Relaxed structures: Cmcm ZrSi(001) on P63mc AlN(11-20)

3 cells of ZrSi(001) on 2 of AlN(11-20), with [310] along [1-101]; the film is strained by +0.1% and −4.8% in the plane and +2.7% along its normal. The learned potential PET-MAD placed the film on the substrate, for up to three pairs of terminations. DFT then relaxed up to 6 Å on each side of the interface, with the rest of the substrate held and the rest of the film rigid, and the same atoms of each slab alone.

The interface (48 Al, 48 N, 21 Si and 21 Zr atoms), relaxed in r2SCAN+rVV10:
138
Lattice="4.9718 5.3721 0 -4.9718 5.3721 0 0 0 44.8" pbc="T T F"
N 0.623 4.478 7.044
N -1.865 6.269 7.043
N 3.107 6.269 7.043
N 0.623 9.85 7.044
Al -0.102 0.734 7.214
Al -2.587 4.64 7.211
Al 2.385 4.64 7.211
Al -0.103 6.106 7.214
Al 0.001 3.568 8.525
Al -2.484 7.176 8.526
Al 2.488 7.176 8.526
Al 0.001 8.94 8.525
N 0.591 1.79 8.564
N -1.895 3.582 8.562
N 3.077 3.582 8.562
N 0.591 7.162 8.564
Al -0.009 0.891 10.138
Al -2.494 4.482 10.137
N 0.577 4.468 10.119
Al 2.478 4.482 10.137
N -1.909 6.277 10.119
Al -0.009 6.263 10.138
N 3.063 6.277 10.119
N 0.577 9.84 10.119
N 0.582 1.79 11.672
N -1.904 3.582 11.671
Al -0.009 3.579 11.673
N 3.068 3.582 11.671
Al -2.494 7.166 11.674
N 0.582 7.162 11.672
Al 2.477 7.166 11.674
Al -0.009 8.951 11.673
Al -0.008 0.895 13.22
Al -2.494 4.477 13.22
N 0.58 4.477 13.22
Al 2.478 4.477 13.22
N -1.906 6.267 13.22
Al -0.008 6.267 13.22
N 3.066 6.267 13.22
N 0.58 9.849 13.22
N 0.58 1.791 14.771
N -1.906 3.581 14.771
Al -0.008 3.581 14.771
N 3.066 3.581 14.771
Al -2.494 7.163 14.771
N 0.58 7.163 14.771
Al 2.478 7.163 14.771
Al -0.008 8.954 14.771
Al -0.008 0.895 16.322
Al -2.494 4.477 16.322
N 0.58 4.477 16.322
Al 2.478 4.477 16.322
N -1.906 6.267 16.322
Al -0.008 6.267 16.322
N 3.066 6.267 16.322
N 0.58 9.849 16.322
N 0.58 1.791 17.872
N -1.906 3.581 17.872
Al -0.008 3.581 17.872
N 3.066 3.581 17.872
Al -2.494 7.163 17.872
N 0.58 7.163 17.872
Al 2.478 7.163 17.872
Al -0.008 8.954 17.872
Al -0.004 0.898 19.439
Al -2.497 4.48 19.41
N 0.588 4.482 19.409
Al 2.485 4.476 19.431
N -1.908 6.274 19.434
Al -0.006 6.272 19.426
N 3.071 6.266 19.429
N 0.58 9.852 19.422
N -1.9 3.575 20.945
Al -0.002 3.582 20.938
N 0.577 1.791 21.009
N 3.071 3.584 20.994
Al -2.496 7.173 20.996
N 0.589 7.167 20.977
Al 2.49 7.151 20.984
Al -0.012 8.955 20.966
Al -2.518 4.501 22.455
N 0.622 4.503 22.462
N -1.9 6.26 22.534
Al -0.011 6.27 22.528
N 0.576 9.87 22.511
Al 0.02 0.915 22.619
Al 2.504 4.455 22.579
N 3.096 6.245 22.555
N -1.88 3.564 23.901
Al -0.035 3.55 23.871
N 0.606 7.167 24.034
Al 2.476 7.193 24.029
Al 0.027 8.938 24.042
N 3.083 3.478 24.101
N 0.647 1.831 24.185
Al -2.472 7.032 24.184
Si -1.839 4.491 25.528
Si 3.357 3.661 25.981
Zr 0.464 6.844 26.184
Zr -4.37 5.323 26.331
Si 3.243 6.835 26.358
Zr 0.578 3.245 26.499
Zr -2.287 6.975 28.095
Si -0.122 8.73 28.117
Zr -2.351 3.392 28.16
Zr 2.604 5.101 28.245
Si -0.165 5.172 28.18
Si -0.173 1.525 28.259
Zr 0.583 3.357 30.099
Zr -4.387 5.129 30.11
Si -1.635 5.164 30.091
Zr 0.583 6.942 30.119
Si 3.305 6.948 30.117
Si -1.608 8.704 30.094
Si -0.13 1.558 32.017
Zr -2.341 3.357 32.017
Si -0.13 5.139 32.017
Zr 2.631 5.147 32.017
Zr -2.341 6.938 32.017
Si -0.13 8.72 32.017
Zr 0.576 3.351 33.922
Zr -4.396 5.141 33.922
Si -1.648 5.145 33.924
Zr 0.576 6.932 33.922
Si 3.324 6.935 33.924
Si -1.648 8.726 33.924
Si -0.15 1.561 35.834
Si -0.15 5.142 35.834
Si -0.15 8.723 35.834
Zr -2.353 3.35 35.852
Zr 2.619 5.141 35.852
Zr -2.353 6.931 35.852
Zr 0.595 3.349 37.639
Zr -4.377 5.14 37.639
Zr 0.595 6.93 37.639
Si -1.521 5.139 37.815
Si 3.451 6.93 37.815
Si -1.521 8.721 37.815

The strained slab of Cmcm ZrSi(001) alone (21 Si and 21 Zr atoms), relaxed in r2SCAN+rVV10:
42
Lattice="4.9718 5.3721 0 -4.9718 5.3721 0 0 0 25.6" pbc="T T F"
Si -1.469 5.121 6.996
Si 3.503 6.912 6.996
Si -1.469 8.702 6.996
Zr 0.648 3.331 7.189
Zr -4.324 5.121 7.189
Zr 0.648 6.912 7.189
Si -0.069 1.54 8.978
Zr -2.264 3.331 8.967
Si -0.069 5.121 8.978
Zr 2.708 5.122 8.967
Zr -2.264 6.912 8.967
Si -0.069 8.703 8.978
Zr 0.655 3.33 10.887
Zr -4.317 5.12 10.887
Si -1.56 5.123 10.898
Zr 0.655 6.911 10.887
Si 3.412 6.914 10.898
Si -1.56 8.704 10.898
Si -0.053 1.535 12.799
Zr -2.264 3.335 12.799
Si -0.053 5.117 12.799
Zr 2.708 5.125 12.799
Zr -2.264 6.916 12.799
Si -0.053 8.698 12.799
Zr 0.653 3.329 14.703
Zr -4.319 5.119 14.703
Si -1.571 5.123 14.705
Zr 0.653 6.91 14.703
Si 3.401 6.913 14.705
Si -1.571 8.704 14.705
Si -0.073 1.538 16.615
Zr -2.276 3.328 16.633
Si -0.073 5.12 16.615
Zr 2.696 5.119 16.633
Zr -2.276 6.909 16.633
Si -0.073 8.701 16.615
Zr 0.672 3.327 18.42
Zr -4.3 5.118 18.42
Zr 0.672 6.908 18.42
Si -1.444 5.117 18.596
Si 3.528 6.908 18.596
Si -1.444 8.699 18.596
